Relaxed structures from a DFT study of interstitial Mg at the threading screw (c-type) dislocation in GaN (P63mc)

They can include metastable forms and reference structures, such as a clean host or a free molecule. Learned potentials proposed many of the starting structures, and made any amorphous part.

The defect in the dipole's cell (Ga336MgN336, charge +1, net moment 1 μB), relaxed in r2SCAN:
673
Lattice="17.5781 -19.2567 2.5678 20.6375 19.2567 -2.5087 0 0 10.3674" pbc="T T T"
N 16.971 10.517 -1.358
N 15.386 13.274 -1.425
N 20.148 10.536 -1.253
N 23.315 10.563 -1.299
N 24.894 13.339 -1.288
N 18.565 13.283 -1.214
N 21.727 13.318 -1.167
N 20.124 16.072 -0.961
N 23.292 16.095 -0.994
Ga 13.75 8.68 -0.934
Ga 26.506 8.76 -0.861
Ga 15.348 11.426 -0.825
Ga 15.345 5.938 -0.668
Ga 24.913 5.997 -0.654
Ga 16.943 8.685 -0.697
Ga 23.325 8.729 -0.658
Ga 24.919 11.49 -0.723
Ga 20.138 8.703 -0.602
Ga 18.544 11.432 -0.636
Ga 21.732 11.463 -0.6
Ga 16.953 14.161 -0.61
Ga 18.543 5.953 -0.514
Ga 21.733 5.972 -0.507
Ga 20.133 14.197 -0.474
Ga 23.321 14.224 -0.511
Ga 16.955 3.207 -0.332
Ga 20.147 3.22 -0.278
Ga 23.328 3.241 -0.336
Ga 18.525 16.933 -0.266
N 4.24 3.237 -0.247
Ga 21.708 16.96 -0.231
Ga 12.196 0.464 0.019
Ga 15.386 0.468 -0.01
Ga 18.571 0.469 0.002
Ga 21.743 0.48 0.01
Ga 24.891 0.511 -0.018
N 7.488 3.224 0.058
N 9.259 0.39 0.235
Ga 2.628 2.287 0.238
N 32.86 3.27 0.162
Ga 23.381 -2.268 0.369
Ga 5.822 2.284 0.355
Ga 34.479 2.267 0.446
Ga 13.826 -2.275 0.486
N 9.047 5.936 0.495
Ga 26.557 -2.258 0.585
N 31.243 5.991 0.552
Ga 31.277 2.269 0.746
N 10.616 8.681 0.68
Ga 24.974 -5.033 0.764
N 8.944 -3.131 0.783
N 10.736 3.205 0.802
N 29.614 3.232 0.762
N 29.657 8.749 0.775
N 7.427 -5.906 0.931
Ga 12.245 -5.005 0.92
Ga 10.633 -2.232 0.943
Ga 9.046 2.381 0.869
Ga 7.389 5.024 0.87
Ga 32.891 5.076 0.954
N 12.22 5.93 0.961
N 28.071 5.98 0.99
N 13.792 8.674 1.021
Ga 28.138 -5.051 1.149
N 31.4 -3.2 1.082
Ga 8.98 7.762 1.14
N 26.484 8.742 1.094
N 15.393 11.407 1.127
Ga 10.65 -7.742 1.165
N 24.898 11.502 1.232
N 5.81 -3.154 1.318
N 15.373 5.906 1.288
N 24.911 5.953 1.3
N 16.967 8.666 1.257
N 23.317 8.717 1.296
N 18.567 11.425 1.317
N 17.007 14.14 1.342
Ga 29.738 -7.816 1.42
Ga 9.061 -4.967 1.374
Ga 29.708 -2.306 1.437
N 13.801 3.128 1.431
N 26.519 3.166 1.375
Ga 10.58 5.014 1.383
Ga 29.717 5.052 1.4
N 18.556 5.921 1.44
N 21.737 5.938 1.447
N 20.146 8.688 1.351
N 21.729 11.471 1.353
N 23.309 14.254 1.443
Ga 7.471 -7.746 1.517
N 34.555 -3.222 1.464
Ga 12.161 7.769 1.522
N 20.145 14.221 1.48
Ga 31.329 -5.072 1.642
N 16.976 3.157 1.625
N 23.343 3.179 1.62
Ga 28.113 7.826 1.586
Ga 13.755 10.509 1.623
N 7.159 -0.365 1.664
N 28.231 0.345 1.67
N 20.16 3.172 1.677
Ga 26.522 10.579 1.734
N 18.554 16.97 1.692
N 21.716 17 1.723
Ga 5.873 -5.019 1.791
N 4.16 -0.387 1.806
Ga 26.534 5.055 1.849
Ga 15.348 7.765 1.825
Ga 15.373 13.217 1.803
Ga 7.396 -2.245 1.891
N 32.954 -0.469 1.891
N 1.024 -0.412 1.851
N 36.082 -0.425 1.906
N 15.415 0.392 1.946
N 24.969 0.409 1.944
Ga 28.157 2.288 1.881
Ga 13.751 5.017 1.859
Ga 24.933 7.812 1.866
Ga 16.955 10.501 1.873
Ga 23.338 10.556 1.931
Ga 24.93 13.323 1.941
N 29.494 -0.377 1.99
N 12.25 0.286 1.975
N 18.591 0.415 1.958
N 21.776 0.422 1.967
Ga 18.548 7.776 1.989
Ga 21.744 7.794 2.004
Ga 20.152 10.522 1.981
Ga 18.57 13.234 2.022
Ga 32.939 -2.397 2.103
Ga 12.229 2.215 2.05
Ga 16.952 5.032 2.09
Ga 23.342 5.055 2.094
Ga 21.742 13.291 2.062
Ga 4.248 -2.276 2.188
N 2.609 2.352 2.194
Ga 20.149 5.043 2.161
Ga 23.326 16.056 2.234
N 15.393 -16.027 2.337
N 18.602 -16.023 2.262
N 17.019 -2.335 2.279
N 20.21 -2.327 2.257
N 23.407 -2.329 2.329
Ga 8.803 0.345 2.311
Ga 15.382 2.284 2.313
Ga 24.948 2.31 2.288
N 5.797 2.381 2.304
Ga 20.144 16.023 2.264
N 13.838 -2.358 2.437
Ga 18.567 2.296 2.393
Ga 21.756 2.305 2.395
N 34.44 2.33 2.405
N 16.998 -13.286 2.527
N 20.206 -13.287 2.519
N 18.616 -5.067 2.486
N 21.809 -5.068 2.526
N 18.607 -10.547 2.618
N 17.016 -7.803 2.642
N 20.212 -7.808 2.617
N 15.422 -5.073 2.592
N 26.63 -2.372 2.562
Ga 31.336 0.379 2.553
Ga 2.602 0.462 2.591
Ga 5.715 0.476 2.586
N 13.807 -13.258 2.714
N 23.418 -13.3 2.69
N 21.81 -10.553 2.684
N 15.413 -10.533 2.713
N 23.408 -7.814 2.746
N 24.999 -5.071 2.72
Ga 17.007 -0.452 2.699
Ga 26.545 -0.457 2.715
Ga 20.182 -0.447 2.699
Ga 23.363 -0.44 2.723
Ga 34.516 0.43 2.678
Ga 37.666 0.449 2.662
Ga 17.017 -16.975 2.818
N 13.817 -7.801 2.816
Ga 13.846 -0.457 2.753
N 8.961 2.271 2.827
N 31.244 2.275 2.785
N 7.417 5.056 2.824
N 25.008 -10.572 2.907
N 12.233 -5.081 2.872
N 10.678 -2.417 2.903
N 32.843 5.066 2.898
N 12.206 -10.516 2.951
N 26.587 -7.841 3.015
Ga 18.616 -3.198 2.978
Ga 21.797 -3.196 3.006
Ga 4.197 3.211 2.981
Ga 18.606 -14.22 3.076
N 10.611 -7.756 3.122
N 28.166 -5.153 3.103
Ga 15.445 -3.203 3.072
Ga 10.716 -0.53 3.108
N 9.027 7.756 3.098
Ga 15.423 -14.218 3.168
Ga 21.788 -14.225 3.152
Ga 20.199 -11.468 3.247
Ga 17.03 -5.951 3.212
Ga 20.206 -5.953 3.181
Ga 24.979 -3.189 3.167
Ga 17.019 -11.463 3.259
Ga 18.614 -8.709 3.265
Ga 21.791 -8.714 3.321
Ga 23.379 -5.957 3.299
N 9.009 -4.98 3.335
Ga 7.373 3.176 3.271
Ga 32.843 3.175 3.306
N 10.625 4.964 3.345
Ga 23.377 -11.48 3.4
Ga 13.839 -11.434 3.431
Ga 15.436 -8.699 3.363
N 29.781 -7.836 3.375
Ga 13.856 -5.958 3.398
Ga 12.303 -3.23 3.372
N 29.849 -2.669 3.354
N 29.653 5.012 3.36
Ga 24.961 -8.738 3.527
N 7.432 -7.742 3.474
N 12.203 7.74 3.48
N 28.073 7.803 3.539
Ga 12.242 -8.679 3.599
Ga 26.524 -6.005 3.584
N 31.412 -5.142 3.59
N 13.79 10.512 3.579
Ga 10.653 -11.433 3.733
Ga 10.656 -5.916 3.742
N 5.843 -4.973 3.748
Ga 28.117 -3.341 3.653
Ga 8.976 5.916 3.72
N 26.489 10.573 3.687
Ga 28.143 -8.741 3.849
N 28.004 2.245 3.848
N 13.797 4.978 3.816
N 26.474 5.036 3.803
Ga 31.286 5.966 3.775
N 15.379 7.752 3.781
N 24.902 7.801 3.82
N 16.969 10.521 3.827
N 15.38 13.283 3.757
Ga 9.063 -8.672 3.929
N 7.426 -2.165 3.85
Ga 29.549 -0.906 3.91
N 18.558 7.77 3.942
Ga 10.57 8.682 3.909
N 20.145 10.541 3.933
N 23.317 10.559 3.884
N 24.895 13.333 3.896
Ga 29.739 -6.012 3.996
Ga 9.079 -3.154 3.987
N 33.053 -2.483 4.027
N 12.241 2.174 3.994
Ga 10.563 3.132 3.995
Ga 29.682 3.18 3.99
N 16.971 5.005 4.044
N 23.315 5.035 4.047
N 21.732 7.788 3.956
Ga 29.699 8.74 4.002
N 18.551 13.297 3.976
N 21.725 13.317 4.016
N 4.252 -2.229 4.144
N 20.146 5.021 4.114
Ga 7.477 -5.916 4.159
N 24.89 2.278 4.24
Ga 12.153 5.92 4.189
Ga 28.107 5.979 4.2
Ga 13.749 8.682 4.25
N 20.117 16.074 4.22
N 23.29 16.093 4.19
Ga 31.359 -3.357 4.332
N 15.386 2.244 4.266
N 18.564 2.262 4.347
N 21.737 2.272 4.349
Ga 26.518 8.739 4.319
N 31.341 -0.265 4.359
Ga 15.345 11.432 4.358
Ga 5.896 -3.169 4.543
N 2.641 0.503 4.543
N 5.843 0.537 4.518
Ga 15.345 5.938 4.515
Ga 24.925 5.986 4.528
Ga 16.942 8.688 4.487
Ga 23.33 8.725 4.525
Ga 24.923 11.482 4.46
N 34.51 0.468 4.634
N 37.677 0.49 4.618
Ga 26.516 3.251 4.596
Ga 20.138 8.706 4.582
Ga 18.539 11.44 4.551
Ga 21.733 11.463 4.584
Ga 16.932 14.18 4.587
Ga 34.588 -3.354 4.719
N 13.777 -0.505 4.709
N 16.979 -0.49 4.653
N 20.161 -0.484 4.653
N 23.315 -0.484 4.675
N 26.39 -0.497 4.675
Ga 13.744 3.194 4.654
Ga 18.544 5.954 4.669
Ga 21.736 5.972 4.676
Ga 20.13 14.198 4.71
Ga 23.321 14.221 4.673
N 16.994 -16.917 4.776
Ga 23.331 3.239 4.845
N 18.601 -3.225 4.932
Ga 33.083 -0.752 4.896
Ga 7.503 -0.399 4.903
Ga 27.998 0.499 4.866
N 4.237 3.238 4.938
Ga 16.956 3.207 4.852
Ga 20.148 3.22 4.905
Ga 18.518 16.926 4.922
N 18.597 -14.176 5.03
N 15.393 -3.226 5.028
N 21.803 -3.227 4.963
Ga 4.257 -0.448 5.04
Ga 21.704 16.959 4.954
N 15.399 -14.185 5.123
N 21.794 -14.169 5.105
N 20.21 -5.966 5.135
N 25.008 -3.232 5.128
Ga 1.063 -0.466 5.079
Ga 36.115 -0.497 5.123
N 10.461 -0.402 5.088
N 17.002 -11.441 5.213
N 20.203 -11.441 5.2
N 18.607 -8.703 5.218
N 17.006 -5.961 5.165
Ga 12.196 0.463 5.203
Ga 15.386 0.467 5.174
Ga 18.569 0.469 5.186
Ga 21.738 0.48 5.195
Ga 24.879 0.509 5.167
N 7.488 3.226 5.242
N 15.405 -8.694 5.316
N 21.81 -8.71 5.274
N 23.413 -5.974 5.255
N 12.165 -3.197 5.335
N 32.795 3.311 5.296
N 23.404 -11.457 5.354
N 13.803 -11.433 5.383
N 13.796 -5.952 5.354
N 9.259 0.39 5.419
Ga 2.624 2.288 5.421
Ga 18.597 -16.05 5.492
N 25.007 -8.733 5.483
N 26.604 -5.984 5.543
Ga 17.009 -2.28 5.508
Ga 20.195 -2.279 5.485
Ga 5.821 2.286 5.538
Ga 15.412 -16.062 5.573
N 12.199 -8.687 5.555
N 28.217 -3.216 5.624
Ga 23.377 -2.27 5.554
Ga 34.412 2.277 5.615
Ga 20.192 -13.296 5.748
N 10.608 -11.451 5.69
N 10.589 -5.921 5.701
Ga 18.613 -5.031 5.716
Ga 13.825 -2.277 5.67
N 9.049 5.941 5.679
N 31.221 6.01 5.737
Ga 17.012 -13.298 5.757
Ga 18.608 -10.541 5.849
N 28.193 -8.745 5.807
Ga 20.204 -7.788 5.848
Ga 15.428 -5.028 5.823
Ga 21.795 -5.033 5.756
Ga 26.546 -2.254 5.768
Ga 13.837 -13.288 5.928
Ga 23.373 -13.308 5.918
Ga 15.429 -10.532 5.94
Ga 21.79 -10.547 5.914
N 9.02 -8.684 5.884
Ga 17.022 -7.781 5.872
Ga 24.971 -5.033 5.95
N 10.618 8.692 5.864
Ga 13.835 -7.775 6.046
Ga 23.386 -7.796 5.976
N 29.783 -5.978 5.955
N 8.944 -3.135 5.966
Ga 30.956 0.344 6.036
N 10.736 3.207 5.986
N 29.514 3.328 5.955
N 29.648 8.76 5.958
Ga 24.974 -10.568 6.137
N 7.428 -5.914 6.114
Ga 12.243 -5.009 6.104
Ga 10.632 -2.235 6.127
Ga 9.046 2.382 6.053
Ga 7.39 5.026 6.054
Ga 32.906 5.14 6.103
N 12.22 5.934 6.144
Ga 12.24 -10.524 6.177
Ga 26.559 -7.809 6.248
N 28.019 6.027 6.153
N 13.792 8.685 6.205
Ga 10.649 -7.751 6.348
Ga 28.133 -5.045 6.342
N 31.347 -3.188 6.272
Ga 31.259 2.722 6.313
Ga 8.983 7.769 6.324
N 26.468 8.76 6.272
N 15.389 11.431 6.311
N 16.964 8.677 6.44
N 24.891 11.509 6.414
N 5.81 -3.158 6.502
N 15.372 5.911 6.472
N 24.894 5.965 6.482
N 20.139 8.698 6.534
N 23.309 8.724 6.478
N 18.554 11.45 6.502
N 21.723 11.478 6.536
N 16.977 14.208 6.535
Ga 29.735 -7.815 6.604
Ga 9.061 -4.971 6.558
N 13.8 3.13 6.615
N 26.484 3.192 6.552
Ga 10.581 5.016 6.567
Ga 29.655 5.155 6.599
N 18.553 5.925 6.624
N 21.73 5.944 6.63
N 23.304 14.257 6.627
Ga 7.474 -7.756 6.7
N 34.512 -3.189 6.674
Ga 29.675 -2.318 6.689
Ga 12.162 7.775 6.706
N 20.137 14.231 6.663
Ga 31.321 -5.068 6.82
N 7.158 -0.367 6.847
N 28.192 0.383 6.832
N 16.974 3.16 6.809
N 23.332 3.184 6.802
Ga 28.093 7.857 6.77
Ga 13.755 10.521 6.807
N 32.799 -0.392 6.899
N 20.156 3.175 6.86
Ga 26.514 10.591 6.917
N 18.551 16.989 6.871
N 21.71 17.001 6.907
Ga 5.874 -5.023 6.974
N 1.02 -0.412 7.035
N 4.159 -0.389 6.99
Ga 13.751 5.02 7.042
Ga 26.512 5.075 7.038
Ga 15.347 7.771 7.009
Ga 24.923 7.822 7.05
Ga 15.365 13.243 6.992
Ga 7.395 -2.247 7.075
N 36.083 -0.43 7.083
N 29.484 -0.282 7.104
N 15.415 0.393 7.13
N 18.592 0.416 7.142
N 24.974 0.418 7.131
Ga 28.108 2.333 7.091
Ga 16.95 10.514 7.057
Ga 23.331 10.562 7.115
Ga 24.925 13.328 7.125
N 12.25 0.287 7.158
N 21.777 0.424 7.151
Ga 12.229 2.217 7.233
Ga 18.545 7.781 7.172
Ga 21.737 7.8 7.187
Ga 20.142 10.536 7.163
Ga 18.548 13.268 7.202
Ga 21.734 13.297 7.246
Ga 32.874 -2.307 7.278
Ga 16.95 5.034 7.273
Ga 20.145 5.046 7.345
Ga 23.333 5.06 7.277
N 18.592 -16.025 7.449
Ga 4.247 -2.278 7.372
N 20.213 -2.326 7.441
N 2.604 2.351 7.377
Ga 23.321 16.058 7.418
N 15.364 -16.035 7.536
N 17.02 -2.334 7.462
N 23.415 -2.325 7.513
Ga 8.802 0.345 7.494
Ga 15.382 2.285 7.496
Ga 24.934 2.319 7.475
N 5.795 2.38 7.487
Ga 20.131 16.031 7.451
N 13.838 -2.357 7.621
Ga 18.565 2.297 7.577
Ga 21.751 2.307 7.579
N 34.371 2.34 7.593
N 16.996 -13.287 7.712
N 20.205 -13.287 7.703
N 18.618 -5.066 7.669
N 21.814 -5.066 7.71
N 26.647 -2.343 7.747
N 18.608 -10.546 7.802
N 17.018 -7.8 7.824
N 20.214 -7.807 7.801
N 15.422 -5.072 7.776
Ga 34.553 0.416 7.837
Ga 2.602 0.461 7.775
Ga 5.714 0.475 7.77
N 23.419 -13.295 7.875
N 13.816 -13.238 7.882
N 21.813 -10.55 7.868
N 15.416 -10.527 7.892
N 23.413 -7.807 7.93
N 25.011 -5.058 7.904
Ga 13.846 -0.456 7.937
Ga 17.007 -0.451 7.882
Ga 20.183 -0.446 7.883
Ga 23.366 -0.436 7.906
Ga 26.549 -0.441 7.922
Ga 37.672 0.45 7.856
Ga 17.002 -16.976 8
N 13.817 -7.799 7.999
N 8.96 2.27 8.01
N 7.417 5.056 8.007
N 25.014 -10.56 8.092
N 12.204 -10.511 8.133
N 12.233 -5.08 8.056
N 10.678 -2.416 8.086
N 32.882 5.229 8.058
N 26.602 -7.808 8.203
Ga 18.618 -3.197 8.161
Ga 21.802 -3.193 8.19
N 31.226 2.744 8.194
Ga 4.195 3.211 8.163
Ga 15.419 -14.216 8.348
Ga 18.605 -14.22 8.258
Ga 21.789 -14.223 8.335
N 10.609 -7.752 8.305
N 28.206 -5.057 8.3
Ga 15.446 -3.201 8.255
Ga 10.716 -0.529 8.291
Mg 32.009 0.943 8.3
N 9.028 7.757 8.281
Ga 17.019 -11.462 8.442
Ga 20.201 -11.466 8.431
Ga 18.616 -8.707 8.448
Ga 20.21 -5.951 8.364
Ga 17.032 -5.949 8.394
Ga 24.997 -3.178 8.35
Ga 15.439 -8.694 8.544
Ga 21.796 -8.711 8.504
Ga 23.389 -5.95 8.483
N 9.008 -4.979 8.518
Ga 7.372 3.176 8.454
N 10.625 4.964 8.528
N 29.602 5.151 8.548
Ga 23.381 -11.474 8.584
Ga 13.845 -11.416 8.61
N 29.785 -7.81 8.56
Ga 13.856 -5.956 8.581
Ga 12.303 -3.228 8.555
N 29.927 -2.41 8.636
Ga 32.939 3.437 8.61
Ga 24.972 -8.721 8.71
N 7.427 -7.736 8.657
N 12.204 7.74 8.663
N 28.054 7.848 8.725
Ga 12.242 -8.673 8.782
Ga 26.557 -5.96 8.765
N 31.412 -5.084 8.771
N 13.792 10.51 8.762
Ga 10.648 -11.411 8.918
Ga 10.655 -5.913 8.926
N 5.839 -4.971 8.932
Ga 28.194 -3.222 8.863
Ga 8.977 5.916 8.904
N 26.482 10.589 8.872
Ga 28.149 -8.727 9.033
N 7.425 -2.165 9.034
N 27.993 2.308 9.024
N 13.797 4.978 8.999
N 26.463 5.063 8.993
Ga 31.276 6.027 8.964
N 15.379 7.751 8.964
N 24.896 7.812 9.004
Ga 9.06 -8.663 9.113
N 18.558 7.768 9.125
N 21.731 7.787 9.139
Ga 10.57 8.682 9.092
Ga 29.749 -5.981 9.182
Ga 9.078 -3.152 9.171
N 32.997 -2.255 9.23
Ga 29.845 -0.543 9.163
N 12.241 2.175 9.177
Ga 10.563 3.132 9.179
Ga 29.621 3.332 9.191
N 16.97 5.005 9.227
N 23.31 5.037 9.23
Ga 29.693 8.764 9.187
Ga 7.475 -5.912 9.342
N 4.249 -2.229 9.327
N 20.145 5.021 9.297
N 15.385 2.245 9.45
N 24.887 2.285 9.426
Ga 12.153 5.92 9.372
Ga 28.077 6.037 9.404
Ga 31.39 -3.299 9.518
N 18.564 2.262 9.531
N 21.736 2.273 9.533
Ga 5.894 -3.168 9.727
N 2.638 0.501 9.727
N 5.842 0.536 9.701
N 16.981 -0.488 9.836
N 20.165 -0.482 9.836
N 34.478 0.476 9.803
N 37.668 0.491 9.806
Ga 13.744 3.194 9.838
Ga 26.505 3.268 9.783
Ga 34.531 -3.252 9.881
N 13.777 -0.504 9.893
N 23.324 -0.481 9.858
N 26.421 -0.481 9.875
N 16.981 -16.919 9.959
N 18.603 -3.222 10.115
N 21.807 -3.225 10.146
Ga 7.503 -0.399 10.087
N 31.338 0.443 10.061
Ga 28.045 0.505 10.061
N 18.597 -14.176 10.213
N 15.395 -3.223 10.211
Ga 4.255 -0.448 10.224
N 15.396 -14.176 10.305
N 21.794 -14.17 10.288
N 17.01 -5.954 10.348
N 20.212 -5.964 10.318
N 25.015 -3.228 10.31
Ga 32.923 -0.566 10.329
Ga 1.058 -0.466 10.265
Ga 36.09 -0.488 10.316
N 10.461 -0.4 10.272
N 17.005 -11.438 10.396
N 20.205 -11.441 10.383
N 18.61 -8.7 10.401
N 23.416 -5.972 10.439
N 23.405 -11.457 10.537
N 15.413 -8.677 10.497
N 21.812 -8.709 10.458
N 13.798 -5.944 10.537
N 12.166 -3.193 10.518
N 13.822 -11.381 10.563
Ga 15.404 -16.057 10.748
Ga 18.593 -16.05 10.675
N 12.202 -8.668 10.737
N 25.009 -8.732 10.665
N 26.61 -5.981 10.721
Ga 17.011 -2.279 10.692
Ga 20.197 -2.278 10.668
N 28.235 -3.212 10.806
Ga 17.017 -13.296 10.94
Ga 20.193 -13.296 10.932
N 10.606 -11.402 10.872
N 10.59 -5.913 10.885
Ga 18.616 -5.027 10.9
Ga 21.798 -5.032 10.939
Ga 18.612 -10.539 11.032
N 28.196 -8.743 10.99
Ga 20.206 -7.786 11.032
Ga 15.431 -5.024 11.007
Ga 23.373 -13.308 11.101
Ga 13.88 -13.212 11.129
Ga 15.446 -10.506 11.128
Ga 21.792 -10.547 11.097
N 9.017 -8.665 11.068
Ga 17.029 -7.772 11.057
N 29.794 -5.977 11.138
Ga 13.84 -7.765 11.23
Ga 23.387 -7.795 11.159
Ga 24.974 -10.568 11.319
Ga 12.246 -10.499 11.363
Ga 26.56 -7.809 11.428
